Relaxed structures: amorphous SiO2/HfO2 with an oxide layer of 50% Gd and 50% Po

Each slab has the added oxide between SiO2 below and HfO2 above. Learned potentials melted, quenched and relaxed it. DFT then relaxed only its middle, for up to 12 steps.

A slab (Gd4Hf24O110Po4Si24), relaxed in r2SCAN:
166
Lattice="10.5 0 0 0 10.5 0 0 0 29" pbc="T T F"
O 3.003 5.303 5.166
O 2.218 7.992 5.2
O 0.328 6.162 5.399
O 0.389 10.054 5.436
O 3.007 0.001 5.729
O 3.948 2.685 5.72
Si 1.937 6.441 5.704
O 8.006 0.011 5.857
O 5.602 4.932 5.946
O 9.13 8.247 5.925
Si 4.059 4.326 6.012
Si 1.809 9.397 5.962
O 8.254 5.712 6.164
Si 9.46 9.825 6.22
Si 9.542 6.713 6.277
Si 3.913 1.186 6.439
O 5.473 0.71 6.595
Si 6.841 5.403 6.944
Si 6.946 0.243 7.101
O 2.064 6.485 7.33
O 3.537 4.511 7.493
O 1.465 8.93 7.524
O 9.767 10.467 7.71
O 6.519 6.773 7.767
O 10.076 6.903 7.804
O 3.166 1.264 7.884
O 7.048 4.171 7.999
O 6.835 9.361 7.971
O 7.665 1.368 8.052
Si 1.074 7.456 8.165
Si 9.141 1.09 8.726
Si 6.793 7.977 8.826
O 10.055 2.446 8.962
Si 3.425 4.299 9.051
O 2.084 3.45 9.302
Si 3.879 0.766 9.354
O 3.634 9.655 9.388
O 4.823 3.604 9.485
Si 6.414 4.018 9.545
O 5.519 0.895 9.626
O 1.278 7.353 9.746
O 8.172 7.816 9.672
O 3.354 5.71 9.824
Si 0.624 3.15 9.922
O 5.571 8.038 9.897
O 8.457 0.587 10.123
O 10.489 4.559 10.334
Si 6.952 1.219 10.45
O 7.14 2.829 10.35
O 6.526 5.358 10.468
Si 4.343 8.818 10.579
O 3.117 1.33 10.672
Si 2.4 6.659 10.687
O 0.775 2.227 11.22
Si 8.668 7.708 11.225
O 3.251 7.861 11.315
O 9.636 6.485 11.64
O 9.396 9.063 11.665
Si 1.913 1.227 11.777
Si 0.151 5.265 11.782
O 1.268 10.243 11.825
O 1.721 5.807 11.883
O 4.701 9.716 11.858
O 6.789 0.691 11.971
Si 6.443 5.987 11.992
O 7.347 7.342 12.075
O 5.018 6.463 12.517
Si 0.033 9.605 12.692
Si 5.684 10.478 12.908
O 0.054 4.31 13.049
O 7.033 4.841 13.004
O 2.312 1.782 13.25
O 0.6 8.23 13.435
O 9.99 0.104 13.81
O 6.115 9.207 13.846
O 5.027 1.075 13.861
Hf 4.212 7.715 13.896
Gd 2.201 4.102 14.191
O 3.167 9.34 14.29
Po 8.471 4.804 14.434
O 3.364 6.071 14.698
O 8.035 2.893 14.852
Hf 3.145 0.778 14.951
O 8.775 7.98 15.123
O 0.531 6.083 15.296
Gd 9.776 1.535 15.433
O 3.725 2.81 15.358
Po 0.261 8.072 15.403
O 5.379 7.508 15.559
Hf 7.091 8.877 15.609
O 0.716 3.47 15.698
Gd 5.992 2.035 15.893
O 7.319 5.441 15.949
O 7.796 0.24 16.004
O 1.344 0.495 16.009
O 4.552 0.212 16.319
Po 4.781 5.765 16.535
Po 0.649 4.921 17.26
O 6.473 3.557 17.543
O 9.456 3.853 17.627
O 9.574 6.326 17.603
O 3.235 6.588 17.568
O 6.877 8.828 17.558
O 9.717 1.354 17.794
O 9.982 9.389 17.867
Hf 1.048 0.262 18.02
O 2.795 1.46 18.023
O 6.147 6.336 17.985
O 6.215 1.027 18.114
Hf 7.821 5.114 18.053
Hf 4.3 0.074 18.296
Hf 8.093 10.427 18.262
O 2.382 9.332 18.457
O 1.067 3.687 19.142
O 4.45 3.721 19.275
Gd 9.782 7.728 19.331
O 4.712 8.933 19.298
Hf 9.691 2.647 19.416
Hf 6.183 2.658 19.392
Hf 3.03 7.545 19.375
Hf 6.36 7.774 19.434
Hf 2.82 2.73 19.554
O 7.944 3.764 19.626
O 7.949 9.089 19.729
O 7.966 6.406 19.783
O 1.24 6.696 19.804
O 0.923 1.2 19.88
O 8.145 1.258 19.866
O 4.492 1.26 19.965
O 4.618 6.546 20.015
O 2.816 7.673 21.548
O 6.319 7.676 21.547
O 9.822 7.673 21.545
O 2.815 2.425 21.564
O 6.312 2.426 21.561
O 9.813 2.427 21.561
O 2.819 5.143 21.747
O 6.317 5.146 21.74
O 9.818 5.146 21.745
O 9.819 10.399 21.749
O 2.817 10.398 21.752
O 6.316 10.4 21.756
Hf 1.067 1.014 22.043
Hf 4.566 1.015 22.048
Hf 8.068 1.015 22.045
Hf 1.069 6.261 22.028
Hf 4.568 6.262 22.026
Hf 8.068 6.264 22.026
Hf 2.818 3.678 23.146
Hf 6.317 3.681 23.141
Hf 9.816 3.679 23.143
Hf 2.817 8.922 23.136
Hf 6.318 8.924 23.137
Hf 9.819 8.922 23.133
O 1.063 2.38 23.518
O 4.569 2.383 23.521
O 8.065 2.385 23.517
O 1.067 7.624 23.504
O 4.571 7.63 23.499
O 8.07 7.631 23.499
O 1.067 4.823 23.561
O 4.569 4.827 23.562
O 8.064 4.829 23.56
O 1.067 10.067 23.565
O 4.564 10.07 23.57
O 8.07 10.071 23.566

A slab (Gd4Hf24O110Po4Si24), relaxed in r2SCAN:
166
Lattice="10.5 0 0 0 10.5 0 0 0 29" pbc="T T F"
O 2.867 2.865 5.144
O 5.545 3.432 5.11
O 0.218 3.483 5.106
O 0.972 0.906 5.242
O 7.656 1.917 5.179
O 0.403 8.743 5.299
O 8.999 10.304 5.299
O 10.279 6.094 5.416
O 8.203 4.44 5.515
Si 1.363 2.436 5.633
Si 7.058 3.302 5.727
O 2.228 7.192 5.829
Si 0.024 10.211 5.82
Si 9.795 4.607 5.866
Si 7.805 0.562 6.044
Si 4.264 2.882 5.99
Si 0.621 7.326 6.039
O 6.435 10.212 6.04
O 4.045 9.175 6.289
O 4.459 1.349 6.519
Si 3.308 7.849 6.837
Si 5.028 10.358 6.822
O 4.31 6.599 7.127
O 4.238 3.925 7.247
O 1.403 2.57 7.254
O 6.815 3.069 7.298
O 10.083 4.404 7.478
O 0.079 10.281 7.458
O 8.265 0.832 7.589
O 0.199 7.421 7.624
O 2.075 5.135 7.659
Si 3.682 5.298 7.881
Si 1.043 3.939 8.054
O 2.537 8.238 8.226
O 5.268 10.115 8.401
Si 9.358 0.05 8.51
Si 7.023 3.22 8.926
Si 1.145 7.75 8.961
O 8.331 9.513 9.253
O 6.511 1.805 9.426
O 6.149 4.44 9.516
O 3.807 5.27 9.489
Si 5.467 0.637 9.627
O 0.933 3.703 9.593
O 10.2 0.816 9.696
O 8.404 3.406 9.815
O 0.293 8.875 9.772
O 4.063 1.388 9.854
O 1.454 6.765 10.239
Si 4.951 4.808 10.535
O 6.889 7.727 10.568
Si 7.418 9.238 10.552
Si 0.587 10.243 10.564
O 2.173 10.337 10.564
O 6.132 10.205 10.754
Si 3.079 1.066 11.074
Si 1.119 3.523 11.147
O 2.052 2.26 11.412
Si 8.613 3.044 11.403
O 5.21 6.059 11.505
O 8.419 1.443 11.579
O 4.599 3.607 11.576
O 10.164 3.408 11.833
O 1.882 4.773 11.817
Si 1.451 6.385 11.869
O 8.261 9.418 11.947
Si 6.291 7.144 11.966
O 0.096 10.401 12.117
O 3.967 0.668 12.319
Si 9.039 0.254 12.469
O 7.774 3.703 12.608
O 0.008 6.467 12.563
O 7.455 6.646 12.928
O 2.524 7 12.918
O 5.543 8.236 12.944
Po 3.724 3.772 13.464
Gd 8.959 5.458 13.734
O 8.738 0.553 14.009
O 2.204 1.72 14.009
Hf 4.012 0.492 14.24
O 4.955 2.402 14.28
O 4.784 5.177 14.301
O 2.975 9.264 14.271
Gd 7.222 2.177 14.505
Gd 4.242 7.236 14.454
Po 7.235 8.872 14.484
O 5.91 10.497 14.595
Po 1.187 8.456 14.801
O 8.522 3.848 15.342
O 9.034 7.193 15.321
O 6.25 7.551 15.67
Po 1.351 1.726 15.78
O 0.59 10.091 15.766
O 3.086 0.665 16.177
O 2.446 7.496 16.168
O 2.429 3.459 16.282
O 7.676 9.473 16.461
O 7.446 1.84 16.735
Hf 8.056 7.258 17.045
O 7.047 5.463 17.25
Hf 8.262 3.824 17.301
Hf 8.423 0.338 17.714
O 9.513 5.495 17.722
O 9.681 2.118 17.795
O 4.509 9.074 17.828
O 4.527 2.08 17.927
O 3.855 5.583 17.938
O 9.442 8.882 17.947
Hf 3.386 0.295 18.13
Hf 3.145 3.671 18.126
Hf 3.099 7.497 18.138
O 1.971 1.692 18.49
O 2.029 9.379 18.607
O 6.929 7.62 18.837
O 7.007 3.508 18.981
O 1.407 7.018 19.016
O 6.948 0.274 19.091
O 1.461 4.06 19.12
Gd 5.826 5.552 19.153
Hf 0.288 2.231 19.433
Hf 0.06 5.544 19.394
Hf 0.226 8.851 19.39
Hf 5.747 9.029 19.438
Hf 5.785 2.081 19.451
O 9.903 0.313 19.772
O 4.446 0.299 19.915
O 4.428 3.69 19.895
O 4.376 7.451 19.861
O 9.584 3.795 19.969
O 9.596 7.253 20.013
O 0.355 2.049 21.549
O 5.604 2.048 21.547
O 5.606 5.55 21.55
O 0.356 9.048 21.549
O 0.356 5.55 21.55
O 5.606 9.048 21.55
O 3.077 2.047 21.744
O 8.328 2.046 21.743
O 3.077 5.545 21.744
O 8.328 5.545 21.745
O 3.078 9.044 21.745
O 8.327 9.046 21.745
Hf 4.191 0.296 22.032
Hf 9.441 0.296 22.032
Hf 4.191 3.795 22.032
Hf 9.443 3.795 22.033
Hf 4.192 7.295 22.034
Hf 9.442 7.297 22.033
Hf 1.605 2.044 23.133
Hf 6.855 2.044 23.133
Hf 1.605 5.544 23.135
Hf 6.856 5.544 23.134
Hf 1.606 9.043 23.134
Hf 6.855 9.044 23.133
O 0.31 0.298 23.506
O 5.559 0.299 23.506
O 0.309 3.798 23.507
O 5.56 3.798 23.505
O 0.309 7.3 23.509
O 5.559 7.298 23.508
O 2.751 0.294 23.555
O 8.001 0.294 23.555
O 2.751 3.794 23.558
O 8.001 3.794 23.557
O 2.75 7.292 23.557
O 8 7.294 23.557

A slab (Gd4Hf24O110Po4Si24), relaxed in r2SCAN:
166
Lattice="10.5 0 0 0 10.5 0 0 0 29" pbc="T T F"
O 1.528 5.65 5.056
O 10.086 7.745 5.156
O 7.409 8.107 5.244
O 4.692 8.739 5.197
O 2.846 0.21 5.305
O 0.362 1.265 5.332
O 2.357 2.89 5.258
O 3.949 4.829 5.681
Si 0.961 7.053 5.738
O 2.122 8.178 5.676
O 8.904 10.155 5.725
Si 1.901 1.433 5.82
Si 2.369 4.428 5.811
Si 8.849 8.543 5.877
Si 3.306 9.261 5.904
O 8.444 2.309 5.957
O 6.804 4.389 5.97
Si 5.981 8.136 6.008
Si 9.491 1.085 6.177
Si 5.364 5.053 6.451
O 5.612 6.641 6.491
Si 8.04 3.655 6.78
O 9.398 4.539 7.032
O 1.598 4.3 7.267
O 0.579 6.617 7.255
O 6.166 9.104 7.315
O 1.927 1.31 7.452
O 8.875 8.168 7.451
O 3.611 9.394 7.503
O 9.86 1.13 7.764
Si 0.256 5.11 7.77
O 5.057 4.369 7.882
O 7.438 3.297 8.258
Si 4.966 9.235 8.394
Si 0.757 1.27 8.569
Si 6.042 3.737 8.992
Si 8.947 7.844 9.022
O 4.842 7.787 9.151
O 8.38 6.342 9.297
O 0.375 5.065 9.373
O 1.116 0.06 9.577
O 0.477 2.529 9.553
O 5.263 2.465 9.571
O 10.426 8.006 9.645
O 4.987 10.376 9.552
O 7.993 8.919 9.775
O 6.5 4.729 10.186
Si 3.986 7.087 10.339
O 2.492 7.777 10.31
O 7.189 0.876 10.412
Si 5.579 1.132 10.401
Si 0.054 3.846 10.384
Si 7.938 5.383 10.549
O 3.716 5.49 10.499
O 8.985 4.101 10.745
Si 0.974 7.699 10.86
Si 7.991 10.045 10.914
Si 0.607 0.013 11.102
O 9.492 0.202 11.17
O 0.547 6.498 11.778
O 4.791 7.332 11.759
O 0.878 9.087 11.831
O 5.132 1.406 11.941
O 0.741 3.668 11.858
O 7.911 6.164 11.938
O 1.31 1.114 12.023
O 7.388 9.577 12.311
O 3.219 2.983 12.471
Si 1.671 2.569 12.665
Po 3.723 5.56 12.747
Po 8.166 1.796 13.064
Si 4.736 2.43 13.211
Gd 6.736 7.621 13.226
O 5.225 4.079 13.336
Gd 9.805 5.654 13.408
O 8.698 3.575 13.838
O 1.663 5.348 14.014
O 9.093 7.812 14.021
O 6.415 2.17 14.058
O 1.244 2.448 14.221
O 4.653 6.81 14.159
Gd 10.465 9.529 14.231
O 9.125 0.721 14.37
O 4.053 1.733 14.53
O 7.838 5.817 14.689
Hf 6.976 4.098 15.026
O 1.926 10.266 14.976
O 6.601 7.966 15.503
Si 1.479 5.462 15.619
Po 2.385 1.515 15.687
O 10.383 5.946 15.744
Hf 8.456 7.403 16.001
O 5.701 5.212 16.091
O 2.812 6.238 16.221
Hf 4.794 6.995 16.158
O 9.895 8.901 16.259
O 1.554 4.064 16.504
O 7.675 3.676 16.801
O 4.881 8.449 17.612
O 0.683 0.68 17.705
O 4.838 0.679 17.71
O 8.059 6.074 17.71
O 4.495 3.581 17.822
Gd 9.834 4.641 17.828
O 7.894 8.556 17.821
O 7.988 0.581 17.936
Hf 9.645 9.895 17.992
Hf 6.263 4.65 18.076
Hf 2.836 4.825 18.095
O 1.083 5.96 18.13
O 4.583 6.043 18.075
Hf 6.262 9.789 18.269
O 2.182 3.135 18.965
O 9.748 2.898 19.139
O 9.975 8.35 19.249
Po 4.462 1.91 19.266
O 6.617 3.108 19.301
O 2.713 8.313 19.448
Hf 0.993 1.635 19.452
Hf 8.094 1.823 19.526
Hf 8.042 7.176 19.48
Hf 4.457 7.421 19.53
Hf 1.099 7.217 19.605
O 6.454 5.807 19.844
O 6.266 8.414 19.79
O 6.298 0.548 19.95
O 9.656 5.854 19.94
O 9.751 0.445 19.964
O 2.735 0.68 19.956
O 2.869 5.766 19.97
O 1.033 1.705 21.603
O 4.534 1.703 21.605
O 8.036 1.706 21.604
O 1.036 6.953 21.602
O 4.535 6.953 21.6
O 8.034 6.955 21.602
O 1.039 4.427 21.799
O 4.537 4.427 21.799
O 8.037 4.428 21.798
O 1.041 9.678 21.8
O 4.537 9.677 21.8
O 8.037 9.679 21.799
Hf 2.79 0.292 22.09
Hf 6.287 0.292 22.089
Hf 9.789 0.292 22.087
Hf 2.788 5.542 22.087
Hf 6.287 5.542 22.086
Hf 9.788 5.542 22.085
Hf 1.038 2.955 23.188
Hf 4.537 2.957 23.189
Hf 8.038 2.957 23.187
Hf 1.038 8.205 23.187
Hf 4.537 8.204 23.187
Hf 8.036 8.206 23.186
O 2.785 1.664 23.559
O 6.287 1.663 23.559
O 9.788 1.66 23.559
O 2.788 4.105 23.616
O 6.288 4.104 23.613
O 9.787 4.101 23.61
O 2.789 6.913 23.556
O 6.285 6.912 23.557
O 9.786 6.91 23.557
O 2.788 9.354 23.618
O 6.287 9.353 23.615
O 9.788 9.35 23.61

A slab (Gd4Hf24O110Po4Si24), relaxed in r2SCAN:
166
Lattice="10.5 0 0 0 10.5 0 0 0 30" pbc="T T F"
O 2.196 9.582 5.483
O 3.457 1.497 5.623
O 4.907 9.695 5.642
O 2.229 6.995 5.768
O 3.56 4.339 5.866
O 10.252 8.343 5.999
Si 3.481 10.419 6.054
Si 1.383 8.343 6.202
O 7.583 8.795 6.253
Si 2.72 5.62 6.532
Si 3.714 2.834 6.553
Si 6.082 9.27 6.718
O 9.355 0.16 6.839
O 10.402 2.577 6.763
O 1.267 4.969 6.853
Si 9.071 9.065 6.91
O 5.261 2.635 7.073
O 6.335 0.138 7.534
Si 0.986 3.529 7.527
Si 9.438 1.567 7.619
O 2.467 2.821 7.649
O 5.471 8.047 7.582
O 3.37 10.364 7.694
O 7.912 2.169 7.772
O 3.667 6.087 7.779
O 1.453 8.596 7.808
Si 6.341 1.71 7.889
O 9.073 8.654 8.498
Si 4.519 7.212 8.591
Si 2.511 9.425 8.712
O 0.241 3.894 8.9
O 10.253 1.353 9.013
O 9.43 6.233 9.239
O 3.45 8.221 9.302
O 6.047 1.743 9.497
O 5.237 6.259 9.678
Si 8.826 7.66 9.731
O 1.78 10.309 9.838
Si 10.445 5.13 9.889
Si 0.686 0.948 10.246
O 7.312 7.48 10.203
O 1.364 5.839 10.277
O 7.696 0.011 10.818
Si 6.861 1.427 10.866
O 1.376 2.24 10.883
Si 6.316 6.385 10.883
O 9.46 8.436 11.049
O 7.962 2.567 11.16
O 9.726 4.546 11.213
O 7.149 5.043 11.242
O 10.278 0.34 11.446
Si 8.954 9.89 11.646
Si 2.11 5.804 11.73
Si 8.285 4.019 11.82
O 3.256 6.909 11.944
O 2.541 4.282 12.047
O 5.797 1.343 12.073
O 5.659 6.947 12.217
Si 1.962 2.782 12.295
O 3.237 1.831 12.599
O 0.974 6.25 12.812
Si 4.779 2.107 13.053
O 5.031 3.709 13.187
Po 1.323 8.449 13.191
Si 4.404 7.276 13.257
O 8.801 9.909 13.256
O 8.564 3.872 13.39
O 0.89 2.865 13.514
O 3.272 8.518 13.859
Po 9.955 1.101 14.204
Gd 10.255 5.068 14.322
O 5.504 8.005 14.344
O 1.035 10.337 14.295
O 3.825 6.143 14.367
O 4.889 1.609 14.573
O 0.207 7.77 14.685
Po 3.895 4.229 14.911
O 8.196 5.883 15.087
Po 7.748 7.763 15.43
O 1.603 4.685 15.898
O 5.434 4.606 16.002
O 9.726 0.701 16.144
Hf 4.413 8.314 16.057
O 4.88 10.128 16.142
Si 4.725 1.232 16.156
O 9.727 3.919 16.307
Gd 0.554 9.187 16.524
Gd 7.438 4.082 16.552
O 2.503 8.12 16.564
O 3.259 1.748 16.663
O 6.222 7.365 16.723
O 9.266 7.78 16.834
O 6.033 1.932 16.86
Si 0.61 4.273 17.088
O 0.929 3.083 18.218
O 0.528 5.53 18.165
O 7.759 5.577 18.302
O 0.838 0.432 18.38
O 4.494 8.274 18.356
O 7.919 2.956 18.491
O 4.424 5.69 18.509
O 7.882 0.445 18.577
O 4.432 0.463 18.606
Gd 2.564 6.941 18.561
O 0.615 8.219 18.582
Hf 2.747 1.624 18.719
Hf 9.575 1.494 18.791
O 4.37 2.931 18.805
Hf 6.056 6.887 18.837
Hf 9.429 6.973 18.821
O 7.753 8.107 18.817
Hf 6.117 1.607 18.923
Hf 4.356 9.498 20.038
Hf 0.825 4.242 20.108
Hf 7.84 4.277 20.065
Hf 4.322 4.396 20.077
Hf 0.895 9.548 20.095
Hf 7.846 9.563 20.132
O 2.599 0.156 20.186
O 2.468 5.335 20.172
O 9.563 5.401 20.226
O 9.649 0.154 20.286
O 6.153 5.4 20.306
O 6.111 0.113 20.364
O 9.671 2.805 20.406
O 2.383 2.807 20.458
O 6.24 2.866 20.538
O 5.939 8.08 20.533
O 9.583 8.117 20.548
O 2.601 8.171 20.46
O 0.83 4.002 22.176
O 4.329 4.001 22.177
O 7.831 4.003 22.176
O 4.326 9.249 22.157
O 7.828 9.25 22.16
O 0.83 9.25 22.158
O 0.831 1.479 22.367
O 4.334 1.476 22.366
O 7.833 1.478 22.368
O 0.83 6.724 22.359
O 4.331 6.724 22.36
O 7.83 6.723 22.359
Hf 2.581 7.841 22.642
Hf 6.081 7.841 22.642
Hf 9.581 7.84 22.642
Hf 2.583 2.593 22.662
Hf 6.082 2.593 22.663
Hf 9.581 2.594 22.662
Hf 0.832 0.004 23.745
Hf 4.332 0.002 23.745
Hf 7.833 0.004 23.747
Hf 0.83 5.26 23.755
Hf 4.33 5.261 23.756
Hf 7.83 5.26 23.757
O 2.579 3.968 24.131
O 6.08 3.969 24.131
O 9.579 3.968 24.131
O 2.582 9.215 24.111
O 6.079 9.215 24.109
O 9.584 9.213 24.11
O 2.582 1.154 24.182
O 6.084 1.153 24.184
O 9.582 1.153 24.184
O 2.58 6.41 24.176
O 6.08 6.411 24.178
O 9.58 6.41 24.177

A slab (Gd4Hf24O110Po4Si24), relaxed in r2SCAN:
166
Lattice="10.5 0 0 0 10.5 0 0 0 29" pbc="T T F"
O 2.8 1.732 5.054
O 3.78 4.45 5.147
O 2.109 9.531 5.286
O 5.702 6.305 5.402
O 2.849 6.98 5.479
Si 3.501 2.99 5.836
Si 4.111 5.93 5.798
O 8.087 7.658 5.872
Si 2.239 0.499 5.984
Si 1.842 8.138 6.128
O 0.204 7.961 6.184
O 4.866 2.257 6.326
O 8.111 5.045 6.275
Si 7.133 6.383 6.274
O 0.777 1.049 6.411
O 9.102 10.183 6.389
Si 9.228 8.556 6.642
O 8.94 2.442 6.699
Si 9.775 1.052 6.999
O 2.535 3.349 7.101
O 3.264 0.193 7.266
Si 8.142 3.76 7.3
O 4.159 5.885 7.422
O 6.579 3.515 7.578
O 2.259 8.384 7.697
Si 5.511 2.351 7.8
O 6.653 6.576 7.816
O 4.837 8.443 7.83
O 8.918 8.432 8.232
Si 3.508 9.333 8.16
Si 5.133 6.892 8.265
O 6.283 1.079 8.446
O 9.939 0.973 8.618
Si 2.794 3.078 8.67
O 8.663 4.085 8.811
O 4.367 2.756 8.869
O 1.83 1.857 9.262
O 2.434 4.344 9.604
Si 8.413 8.571 9.744
O 3.645 9.785 9.72
O 4.766 6.715 9.792
Si 6.994 0.889 9.931
Si 0.374 1.428 9.887
O 8.092 10.183 9.981
Si 8.761 3.474 10.275
O 7.001 7.981 10.271
O 7.585 2.349 10.414
O 10.179 2.77 10.519
O 9.46 7.556 10.518
O 5.738 0.603 10.896
Po 5.092 5.031 11.035
O 0.219 0.291 11.051
O 0.67 5.619 11.083
Si 4.41 10.158 11.124
Si 1.994 4.691 11.161
O 8.67 4.838 11.18
Si 9.685 6.163 11.353
O 3.283 5.527 11.725
Si 6.397 7.923 11.781
O 5.04 8.8 11.825
O 1.865 3.304 11.985
O 3.539 0.419 12.216
O 6.088 6.378 12.176
Si 10.18 0.217 12.634
O 5.448 3.935 12.734
O 8.68 0.827 12.85
O 9.383 6.565 12.881
O 7.504 8.402 12.893
O 10.053 9.153 13.239
O 0.766 0.975 13.528
Gd 4.547 2.071 13.497
Si 8.94 7.97 13.586
Po 0.897 3.088 13.871
O 1.41 5.158 13.972
O 5.597 0.345 14.206
Po 7.227 4.66 14.232
O 3.029 7.285 14.157
Po 3.791 9.211 14.37
Hf 7.542 0.901 14.505
O 2.747 2.682 14.531
O 6.63 2.732 14.618
Si 2.337 6.046 14.947
O 9.039 7.638 15.153
O 6.351 5.886 15.47
O 2.261 9.773 15.476
O 3.513 5.118 15.621
O 7.574 9.762 15.609
O 8.938 1.596 15.737
O 8.699 4.465 15.738
O 5.023 8.632 15.992
Gd 0.368 8.727 16.032
O 1.387 6.647 16.145
O 0.953 2.941 16.251
Hf 2.955 3.335 16.525
O 4.438 2.053 16.554
Si 6.441 9.241 16.59
Hf 9.49 3.001 16.919
Gd 8.421 6.31 17.192
Gd 4.883 6.526 17.323
O 6.905 7.982 17.49
O 10.457 10.019 17.82
O 6.176 10.323 17.805
O 10.234 7.553 17.866
O 3.04 4.851 18.018
O 10.22 4.932 17.98
O 2.982 7.509 18.024
O 6.554 5.315 18.086
O 3.082 10.231 18.198
Hf 4.63 1.049 18.324
Hf 1.359 6.371 18.321
Hf 1.306 0.767 18.468
O 2.761 2.293 18.503
O 8.215 3.119 18.548
O 0.065 2.292 18.733
O 5.14 2.683 19.374
Hf 6.684 4.066 19.541
O 5.048 7.852 19.465
O 8.322 7.722 19.619
Hf 3.265 8.75 19.614
Hf 9.975 8.833 19.595
Hf 6.76 8.949 19.617
Hf 3.363 3.859 19.719
Hf 9.984 3.928 19.69
O 1.314 7.752 19.854
O 1.39 4.858 20.052
O 8.392 10.199 20.106
O 4.847 10.359 20.11
O 8.379 5.007 20.221
O 4.855 5.064 20.168
O 1.267 10.389 20.161
O 3.123 3.829 21.764
O 6.623 3.827 21.766
O 10.122 3.829 21.767
O 3.123 9.077 21.764
O 6.622 9.078 21.765
O 10.121 9.079 21.764
O 3.123 1.104 21.96
O 6.623 1.105 21.962
O 10.122 1.106 21.961
O 3.123 6.355 21.962
O 6.624 6.354 21.961
O 10.124 6.357 21.958
Hf 1.372 5.243 22.249
Hf 4.873 5.243 22.249
Hf 8.373 5.242 22.249
Hf 1.372 10.493 22.246
Hf 4.873 10.492 22.249
Hf 8.371 10.493 22.248
Hf 3.123 2.578 23.347
Hf 6.623 2.58 23.349
Hf 10.123 2.578 23.349
Hf 3.123 7.829 23.349
Hf 6.624 7.827 23.348
Hf 10.123 7.827 23.347
O 1.376 3.873 23.721
O 4.869 3.873 23.722
O 8.37 3.874 23.724
O 1.371 9.123 23.72
O 4.872 9.123 23.722
O 8.371 9.123 23.721
O 1.372 1.432 23.772
O 4.873 1.432 23.773
O 8.373 1.434 23.774
O 1.372 6.682 23.774
O 4.874 6.682 23.773
O 8.375 6.682 23.774
